Relaxed structures: R-3m Bi2Te3(0001) on P63/m Si3N4(10-10)

4 cells of Bi2Te3(0001) on 3 of Si3N4(10-10), with [10-10] along [1-210]; the film is strained by −0.2% and −0.9% in the plane and +0.7% along its normal. The learned potential PET-MAD placed the film on the substrate, for up to three pairs of terminations. DFT then relaxed up to 6 Å on each side of the interface, with the rest of the substrate held and the rest of the film rigid, and the same atoms of each slab alone.

The interface (24 Bi, 72 N, 54 Si and 36 Te atoms), relaxed in r2SCAN+rVV10:
186
Lattice="0 7.5971 0 -8.7082 0 0 0 0 64" pbc="T T F"
N -6.529 3.792 7.488
N -3.626 3.792 7.488
N -0.723 3.792 7.488
N -6.533 6.566 7.606
N -3.63 6.566 7.606
N -0.727 6.566 7.606
Si -7.984 7.366 7.668
Si -5.082 7.366 7.668
Si -2.179 7.366 7.668
N -7.983 1.39 7.79
N -5.08 1.39 7.79
N -2.178 1.39 7.79
Si -6.531 2.332 8.194
Si -3.629 2.332 8.194
Si -0.726 2.332 8.194
Si -6.53 5.009 8.562
Si -3.628 5.009 8.562
Si -0.725 5.009 8.562
N -7.982 5.274 9.517
N -5.079 5.274 9.517
N -2.177 5.274 9.517
N -6.531 2.349 9.951
N -3.628 2.349 9.951
N -0.725 2.349 9.951
Si -7.982 2.409 10.893
Si -5.079 2.409 10.893
Si -2.177 2.409 10.893
Si -7.984 5.399 11.254
Si -5.081 5.399 11.254
Si -2.179 5.399 11.254
N -6.533 6.233 11.696
N -3.63 6.233 11.696
N -0.728 6.233 11.696
N -7.983 1.015 11.912
N -5.08 1.015 11.912
N -2.177 1.015 11.912
N -7.983 3.803 11.918
N -5.08 3.803 11.918
N -2.177 3.803 11.918
Si -6.531 0.215 12.405
Si -3.628 0.215 12.405
Si -0.726 0.215 12.405
Si -7.982 3.583 13.64
Si -5.08 3.583 13.64
Si -2.177 3.583 13.64
N -6.531 0 14.119
N -3.628 0 14.119
N -0.726 0 14.119
N -6.531 2.776 14.14
N -3.628 2.776 14.14
N -0.726 2.776 14.14
N -7.982 5.169 14.341
N -5.08 5.169 14.341
N -2.177 5.169 14.341
Si -6.531 6.005 14.79
Si -3.628 6.005 14.79
Si -0.726 6.005 14.79
Si -6.531 1.377 15.163
Si -3.628 1.377 15.163
Si -0.726 1.377 15.163
N -7.982 1.406 16.111
N -5.08 1.406 16.111
N -2.177 1.406 16.111
N -6.531 6.191 16.513
N -3.628 6.191 16.513
N -0.726 6.191 16.513
Si -7.982 6.22 17.462
Si -5.08 6.22 17.462
Si -2.177 6.22 17.462
Si -7.982 1.592 17.834
Si -5.08 1.592 17.834
Si -2.177 1.592 17.834
N -6.531 2.428 18.284
N -3.628 2.428 18.284
N -0.726 2.428 18.284
N -7.982 0 18.505
N -5.08 0 18.505
N -2.177 0 18.505
N -7.982 4.821 18.485
N -5.08 4.821 18.485
N -2.177 4.821 18.485
Si -6.531 4.014 18.984
Si -3.628 4.014 18.984
Si -0.726 4.014 18.984
Si -7.982 7.382 20.22
Si -5.08 7.382 20.22
Si -2.177 7.382 20.22
N -6.531 3.796 20.708
N -3.63 3.797 20.701
N -0.725 3.797 20.701
N -6.531 6.579 20.718
N -3.628 6.576 20.712
N -0.726 6.576 20.712
N -7.984 1.368 20.922
N -5.077 1.368 20.922
N -2.177 1.369 20.915
Si -6.531 2.197 21.375
Si -3.624 2.203 21.375
Si -0.73 2.203 21.375
Si -6.531 5.183 21.744
Si -3.632 5.182 21.737
Si -0.722 5.181 21.737
N -7.984 5.236 22.689
N -5.079 5.236 22.688
N -2.177 5.225 22.681
N -6.531 2.317 23.111
N -3.613 2.365 23.1
N -0.74 2.366 23.099
Si -2.176 2.446 24.065
Si -8.001 2.545 24.064
Si -5.06 2.544 24.064
Si -8.003 5.279 24.445
Si -5.059 5.279 24.444
Si -2.177 5.35 24.407
N -6.53 6.197 24.845
Si -6.531 0.246 24.86
N -3.621 6.206 24.866
N -0.733 6.205 24.866
N -7.997 1.01 24.97
N -5.064 1.01 24.972
N -2.176 1.01 25.149
N -8.003 3.791 25.129
N -5.058 3.791 25.128
N -2.177 3.8 25.074
Si -3.652 0.18 25.474
Si -0.7 0.18 25.473
Te -2.171 3.614 27.229
Te -6.524 3.607 27.596
Te -4.215 7.44 27.987
Te -0.127 7.439 27.986
Bi -4.246 4.638 29.402
Bi -0.095 4.637 29.403
Bi -6.525 1.304 29.57
Bi -2.168 1.424 29.638
Te -8.648 2.38 31.57
Te -4.399 2.38 31.568
Te -6.523 6.186 31.583
Te -2.17 6.171 31.623
Bi -6.523 3.653 33.638
Bi -2.168 3.653 33.638
Bi -8.7 7.451 33.638
Bi -4.346 7.451 33.638
Te -6.523 1.125 35.37
Te -2.168 1.125 35.37
Te -8.7 4.924 35.37
Te -4.346 4.924 35.37
Te -8.7 2.376 38.401
Te -4.346 2.376 38.401
Te -6.523 6.174 38.401
Te -2.169 6.174 38.401
Bi -6.522 3.647 40.133
Bi -2.168 3.647 40.133
Bi -8.7 7.446 40.133
Bi -4.345 7.446 40.133
Te -6.522 1.117 42.185
Te -2.168 1.117 42.185
Te -8.7 4.916 42.185
Te -4.346 4.916 42.185
Bi -8.7 2.387 44.236
Bi -4.346 2.387 44.236
Bi -6.523 6.185 44.236
Bi -2.168 6.185 44.236
Te -6.523 3.658 45.968
Te -2.168 3.658 45.968
Te -8.7 7.456 45.968
Te -4.346 7.456 45.968
Te -6.523 1.109 48.999
Te -2.169 1.109 48.999
Te -8.7 4.908 48.999
Te -4.346 4.908 48.999
Bi -8.7 2.381 50.732
Bi -4.345 2.381 50.732
Bi -6.522 6.179 50.732
Bi -2.168 6.179 50.732
Te -6.519 3.651 52.778
Te -2.165 3.651 52.778
Te -8.696 7.45 52.778
Te -4.342 7.45 52.778
Bi -6.515 1.127 54.852
Bi -2.161 1.127 54.852
Bi -8.693 4.925 54.852
Bi -4.338 4.925 54.852
Te -8.692 2.399 56.57
Te -4.338 2.399 56.57
Te -6.515 6.197 56.57
Te -2.161 6.197 56.57

The strained slab of R-3m Bi2Te3(0001) alone (24 Bi and 36 Te atoms), relaxed in r2SCAN+rVV10:
60
Lattice="0 7.5971 0 -8.7082 0 0 0 0 43.2" pbc="T T F"
Te -6.517 3.701 7.222
Te -2.163 3.701 7.222
Te -8.694 7.5 7.222
Te -4.34 7.5 7.222
Bi -6.517 1.173 8.939
Bi -2.163 1.173 8.939
Bi -8.694 4.972 8.939
Bi -4.34 4.972 8.939
Te -8.695 2.441 10.994
Te -4.34 2.441 10.994
Te -6.518 6.24 10.994
Te -2.163 6.24 10.994
Bi -6.519 3.714 13.052
Bi -2.165 3.714 13.052
Bi -8.696 7.513 13.052
Bi -4.342 7.513 13.052
Te -6.519 1.187 14.785
Te -2.165 1.187 14.785
Te -8.696 4.985 14.785
Te -4.342 4.985 14.785
Te -8.696 2.437 17.816
Te -4.342 2.437 17.816
Te -6.519 6.235 17.816
Te -2.165 6.235 17.816
Bi -6.519 3.708 19.548
Bi -2.164 3.708 19.548
Bi -8.696 7.507 19.548
Bi -4.341 7.507 19.548
Te -6.519 1.179 21.6
Te -2.165 1.179 21.6
Te -8.696 4.977 21.6
Te -4.342 4.977 21.6
Bi -8.696 2.448 23.651
Bi -4.342 2.448 23.651
Bi -6.519 6.247 23.651
Bi -2.165 6.247 23.651
Te -6.519 3.719 25.383
Te -2.165 3.719 25.383
Te -8.696 7.518 25.383
Te -4.342 7.518 25.383
Te -6.519 1.171 28.414
Te -2.165 1.171 28.414
Te -8.696 4.969 28.414
Te -4.342 4.969 28.414
Bi -8.696 2.442 30.147
Bi -4.341 2.442 30.147
Bi -6.519 6.24 30.147
Bi -2.164 6.24 30.147
Te -6.515 3.713 32.193
Te -2.161 3.713 32.193
Te -8.692 7.511 32.193
Te -4.338 7.511 32.193
Bi -6.511 1.188 34.267
Bi -2.158 1.188 34.267
Bi -8.689 4.986 34.267
Bi -4.335 4.986 34.267
Te -8.688 2.46 35.985
Te -4.334 2.46 35.985
Te -6.511 6.258 35.985
Te -2.157 6.258 35.985
